Relaxed structures: P6/mmm VB2(10-11) on Pmn21 Cu2HgSiS4(010)

8 cells of VB2(10-11) on 2 of Cu2HgSiS4(010), with [01-1-1] along [001]; the film is strained by +4.5% and −4.3% in the plane and +0.2% along its normal. The learned potential PET-MAD placed the film on the substrate, for up to three pairs of terminations. DFT then relaxed up to 6 Å on each side of the interface, with the rest of the substrate held and the rest of the film rigid, and the same atoms of each slab alone.

The interface (96 B, 32 Cu, 16 Hg, 64 S, 16 Si and 48 V atoms), relaxed in r2SCAN+rVV10:
272
Lattice="6.249 0 0 0 15.1601 0 0 0 50.4" pbc="T T F"
S 5.369 1.705 7.178
S 5.364 5.898 7.17
S 5.369 9.285 7.178
S 5.364 13.478 7.17
S 2.037 0.006 7.809
S 2.037 7.586 7.809
Cu 3.298 1.817 7.943
Cu 3.294 5.772 7.936
Cu 3.298 9.397 7.943
Cu 3.294 13.352 7.936
Si 6.166 0.009 8.18
Si 6.166 7.589 8.18
Hg 6.185 3.809 8.356
Hg 6.185 11.389 8.356
S 2.499 3.794 8.572
S 2.499 11.374 8.572
Hg 3.177 0.004 10.267
S 5.726 0.001 10.304
Hg 3.177 7.584 10.267
S 5.726 7.581 10.304
Si 3.098 3.795 10.63
Si 3.098 11.375 10.63
S 5.227 3.791 10.788
S 5.227 11.371 10.788
Cu 0.001 1.874 11.487
Cu 0.004 5.706 11.484
Cu 0.001 9.454 11.487
Cu 0.004 13.286 11.484
S 2.275 2.069 11.597
S 2.279 5.523 11.597
S 2.275 9.649 11.597
S 2.279 13.103 11.597
S 5.402 1.689 13.622
S 5.402 5.891 13.622
S 5.402 9.269 13.622
S 5.402 13.471 13.622
Cu 3.132 1.909 13.719
Cu 3.132 5.671 13.719
Cu 3.132 9.489 13.719
Cu 3.132 13.251 13.719
S 2.106 0 14.45
S 2.106 7.58 14.45
Si 6.225 0 14.647
Si 6.225 7.58 14.647
Hg 0.042 3.79 14.831
Hg 0.042 11.37 14.831
S 2.578 3.79 14.9
S 2.578 11.37 14.9
S 5.702 0 16.729
S 5.702 7.58 16.729
Hg 3.166 0 16.798
Hg 3.166 7.58 16.798
Si 3.1 3.79 16.982
Si 3.1 11.37 16.982
S 5.23 3.79 17.179
S 5.23 11.37 17.179
Cu 0.008 1.881 17.91
Cu 0.008 5.699 17.91
Cu 0.008 9.461 17.91
Cu 0.008 13.279 17.91
S 2.277 2.101 18.007
S 2.277 5.479 18.007
S 2.277 9.681 18.007
S 2.277 13.059 18.007
S 5.402 1.689 20.042
S 5.402 5.891 20.042
S 5.402 9.269 20.042
S 5.402 13.471 20.042
Cu 3.132 1.909 20.139
Cu 3.132 5.671 20.139
Cu 3.132 9.489 20.139
Cu 3.132 13.251 20.139
S 2.106 0 20.869
S 2.106 7.58 20.869
Si 6.225 0 21.067
Si 6.225 7.58 21.067
Hg 0.042 3.79 21.251
S 2.578 3.79 21.32
Hg 0.042 11.37 21.251
S 2.578 11.37 21.32
S 5.702 0 23.148
S 5.702 7.58 23.148
Hg 3.166 0 23.218
Hg 3.166 7.58 23.218
Si 3.1 3.79 23.402
Si 3.1 11.37 23.402
S 5.23 3.79 23.599
S 5.23 11.37 23.599
Cu 0.008 1.881 24.33
Cu 0.008 5.699 24.33
Cu 0.008 9.461 24.33
Cu 0.008 13.279 24.33
S 2.277 2.101 24.427
S 2.277 5.479 24.427
S 2.277 9.681 24.427
S 2.277 13.059 24.427
S 5.372 1.69 26.414
S 5.378 13.377 26.415
Cu 3.135 1.891 26.52
S 5.412 5.978 26.496
S 5.453 9.311 26.499
Cu 3.126 5.793 26.559
Cu 3.156 9.398 26.58
Cu 3.115 13.189 26.563
S 2.034 15.149 27.085
Si 6.174 15.114 27.334
S 2.527 3.752 27.624
Hg 6.239 3.882 27.593
Si 0.086 7.647 27.568
S 2.198 7.591 27.556
Hg 0.075 11.348 27.797
S 2.628 11.345 27.785
Hg 3.082 14.866 29.37
S 5.539 14.979 29.373
Si 2.919 3.464 29.685
S 5.882 7.662 29.654
S 5.067 3.329 29.872
Si 3.048 11.421 29.9
S 5.191 11.58 30.207
S 2.026 1.748 30.626
S 1.877 13.1 30.616
Hg 3.695 7.037 30.65
S 1.981 4.975 30.796
S 2.407 9.635 30.791
Cu 5.786 1.355 30.981
Cu 0.042 9.595 30.97
Cu 5.686 13.635 31.309
Cu 5.979 4.691 31.389
B 2.276 2.044 32.593
B 6.167 0.213 32.732
B 4.549 4.026 32.879
B 0.591 5.933 32.928
B 3.003 7.741 32.864
B 5.345 9.645 32.857
B 3.807 13.463 32.874
B 1.457 11.562 32.95
V 2.214 4.247 33.238
V 2.947 9.888 33.242
V 5.341 11.782 33.24
V 1.514 13.658 33.183
V 3.802 0.434 33.277
B 1.471 0.725 33.337
V 6.096 2.342 33.303
B 3.775 2.613 33.263
V 4.541 6.13 33.321
V 0.623 8.013 33.319
B 3.038 12.058 33.34
B 5.366 13.986 33.346
B 2.166 6.409 33.41
B 4.541 8.295 33.373
B 0.646 10.183 33.352
B 6.102 4.51 33.459
B 6.131 13.188 34.745
B 2.199 15.095 34.748
B 4.518 1.835 34.753
B 0.656 3.707 34.8
B 2.956 5.609 34.793
B 5.303 7.514 34.806
B 1.412 9.405 34.791
B 3.763 11.295 34.772
V 6.115 0.202 35.08
V 5.287 9.682 35.14
V 3.76 13.469 35.135
V 2.172 2.093 35.162
V 4.507 3.992 35.162
V 0.615 5.881 35.173
V 2.939 7.786 35.163
V 1.415 11.572 35.171
B 3.737 0.478 35.446
B 5.308 11.846 35.446
B 1.413 13.735 35.432
B 6.068 2.364 35.46
B 2.17 4.257 35.469
B 4.499 6.159 35.467
B 0.598 8.059 35.474
B 2.95 9.948 35.463
B 4.517 14.817 36.748
B 0.605 1.547 36.756
B 2.949 3.445 36.77
B 5.286 5.344 36.772
B 1.384 7.241 36.774
B 3.729 9.134 36.767
B 6.073 11.03 36.761
B 2.174 12.926 36.756
V 4.499 1.821 37.094
V 0.59 3.722 37.108
V 2.931 5.611 37.11
V 5.278 7.512 37.11
V 1.372 9.406 37.106
V 3.719 11.3 37.099
V 6.062 13.198 37.093
V 2.162 15.087 37.097
B 6.048 0.199 37.414
B 2.143 2.094 37.414
B 4.486 3.989 37.414
B 0.58 5.883 37.414
B 2.924 7.778 37.414
B 5.267 9.674 37.414
B 1.361 11.569 37.414
B 3.705 13.463 37.414
B 2.931 1.289 38.72
B 5.275 3.184 38.72
B 1.369 5.08 38.72
B 3.712 6.974 38.72
B 6.056 8.87 38.72
B 2.15 10.764 38.72
B 4.494 12.659 38.72
B 0.588 14.555 38.72
V 0.578 1.561 39.049
V 2.921 3.456 39.049
V 5.264 5.351 39.049
V 1.359 7.246 39.049
V 3.702 9.141 39.049
V 6.046 11.036 39.049
V 2.14 12.931 39.049
V 4.483 14.826 39.049
B 4.466 1.837 39.372
B 0.56 3.732 39.372
B 2.904 5.627 39.372
B 5.247 7.522 39.372
B 1.341 9.417 39.372
B 3.685 11.312 39.372
B 6.028 13.207 39.372
B 2.122 15.102 39.372
B 5.246 1.035 40.68
B 1.341 2.93 40.68
B 3.684 4.825 40.68
B 6.027 6.72 40.68
B 2.122 8.615 40.68
B 4.465 10.51 40.68
B 0.559 12.405 40.68
B 2.903 14.3 40.68
V 2.892 1.307 40.972
V 5.235 3.202 40.972
V 1.33 5.097 40.972
V 3.673 6.992 40.972
V 6.017 8.887 40.972
V 2.111 10.782 40.972
V 4.454 12.677 40.972
V 0.549 14.572 40.972
B 0.541 1.576 41.347
B 2.885 3.471 41.347
B 5.228 5.366 41.347
B 1.323 7.261 41.347
B 3.666 9.156 41.347
B 6.009 11.051 41.347
B 2.104 12.946 41.347
B 4.447 14.841 41.347
B 1.27 0.815 42.845
V 5.187 1.101 42.843
B 3.614 2.71 42.845
V 1.282 2.996 42.843
B 5.957 4.605 42.845
V 3.625 4.891 42.843
B 2.051 6.5 42.845
V 5.968 6.786 42.843
B 4.395 8.395 42.845
V 2.063 8.681 42.843
B 0.489 10.29 42.845
V 4.406 10.576 42.843
B 2.832 12.185 42.845
V 0.5 12.471 42.843
B 5.176 14.08 42.845
V 2.844 14.366 42.843
B 2.849 1.301 43.267
B 5.192 3.196 43.267
B 1.286 5.091 43.267
B 3.63 6.986 43.267
B 5.973 8.881 43.267
B 2.067 10.776 43.267
B 4.411 12.671 43.267
B 0.505 14.566 43.267

The strained slab of P6/mmm VB2(10-11) alone (96 B and 48 V atoms), relaxed in r2SCAN+rVV10:
144
Lattice="6.249 0 0 0 15.1601 0 0 0 24" pbc="T T F"
B 6.138 0.192 6.803
B 2.233 2.087 6.803
B 4.576 3.981 6.803
B 0.67 5.877 6.803
B 3.014 7.772 6.803
B 5.357 9.666 6.803
B 1.452 11.561 6.803
B 3.795 13.456 6.803
V 3.777 0.407 7.221
B 1.457 0.687 7.177
V 6.121 2.303 7.221
B 3.8 2.582 7.177
V 2.215 4.198 7.221
B 6.143 4.477 7.177
V 4.558 6.093 7.221
B 2.238 6.372 7.177
V 0.653 7.988 7.221
B 4.581 8.267 7.177
V 2.996 9.883 7.221
B 0.676 10.162 7.177
V 5.339 11.777 7.221
B 3.019 12.057 7.177
V 1.434 13.673 7.221
B 5.362 13.952 7.177
B 4.526 1.821 8.704
B 0.62 3.716 8.704
B 2.963 5.611 8.704
B 5.307 7.506 8.704
B 1.401 9.401 8.704
B 3.745 11.296 8.704
B 6.088 13.191 8.704
B 2.182 15.086 8.704
V 6.082 0.192 9.085
V 2.176 2.087 9.085
V 4.519 3.982 9.085
V 0.614 5.877 9.085
V 2.957 7.772 9.085
V 5.301 9.667 9.085
V 1.395 11.562 9.085
V 3.738 13.457 9.085
B 3.729 0.464 9.384
B 6.073 2.359 9.384
B 2.167 4.254 9.384
B 4.511 6.149 9.384
B 0.605 8.044 9.384
B 2.948 9.939 9.384
B 5.292 11.834 9.384
B 1.386 13.729 9.384
B 0.602 1.545 10.691
B 2.945 3.44 10.691
B 5.289 5.335 10.691
B 1.383 7.23 10.691
B 3.727 9.125 10.691
B 6.07 11.02 10.691
B 2.164 12.915 10.691
B 4.508 14.81 10.691
V 4.497 1.816 11.029
V 0.591 3.711 11.029
V 2.935 5.606 11.029
V 5.278 7.501 11.029
V 1.373 9.396 11.029
V 3.716 11.291 11.029
V 6.059 13.186 11.029
V 2.154 15.081 11.029
B 6.046 0.191 11.343
B 2.14 2.086 11.343
B 4.483 3.981 11.343
B 0.578 5.876 11.343
B 2.921 7.771 11.343
B 5.264 9.666 11.343
B 1.359 11.561 11.343
B 3.702 13.456 11.343
B 2.929 1.282 12.649
B 5.272 3.177 12.649
B 1.367 5.072 12.649
B 3.71 6.967 12.649
B 6.053 8.862 12.649
B 2.148 10.757 12.649
B 4.491 12.652 12.649
B 0.586 14.547 12.649
V 0.575 1.553 12.978
V 2.919 3.448 12.978
V 5.262 5.343 12.978
V 1.356 7.238 12.978
V 3.7 9.133 12.978
V 6.043 11.028 12.978
V 2.138 12.923 12.978
V 4.481 14.818 12.978
B 4.463 1.829 13.301
B 0.558 3.724 13.301
B 2.901 5.619 13.301
B 5.244 7.514 13.301
B 1.339 9.409 13.301
B 3.682 11.304 13.301
B 6.026 13.199 13.301
B 2.12 15.094 13.301
B 5.244 1.027 14.608
B 1.338 2.922 14.608
B 3.682 4.817 14.608
B 6.025 6.712 14.608
B 2.119 8.607 14.608
B 4.463 10.502 14.608
B 0.557 12.397 14.608
B 2.9 14.292 14.608
V 2.89 1.299 14.901
V 5.233 3.194 14.901
V 1.327 5.089 14.901
V 3.671 6.984 14.901
V 6.014 8.879 14.901
V 2.108 10.774 14.901
V 4.452 12.669 14.901
V 0.546 14.564 14.901
B 0.539 1.568 15.276
B 2.882 3.463 15.276
B 5.226 5.358 15.276
B 1.32 7.253 15.276
B 3.663 9.148 15.276
B 6.007 11.043 15.276
B 2.101 12.938 15.276
B 4.444 14.833 15.276
B 1.268 0.807 16.774
V 5.185 1.093 16.772
B 3.611 2.703 16.774
V 1.279 2.988 16.772
B 5.954 4.598 16.774
V 3.623 4.883 16.772
B 2.049 6.492 16.774
V 5.966 6.778 16.772
B 4.392 8.387 16.774
V 2.06 8.673 16.772
B 0.487 10.283 16.774
V 4.404 10.568 16.772
B 2.83 12.178 16.774
V 0.498 12.463 16.772
B 5.173 14.072 16.774
V 2.841 14.358 16.772
B 2.846 1.293 17.196
B 5.189 3.188 17.196
B 1.284 5.083 17.196
B 3.627 6.978 17.196
B 5.971 8.873 17.196
B 2.065 10.768 17.196
B 4.408 12.663 17.196
B 0.503 14.558 17.196
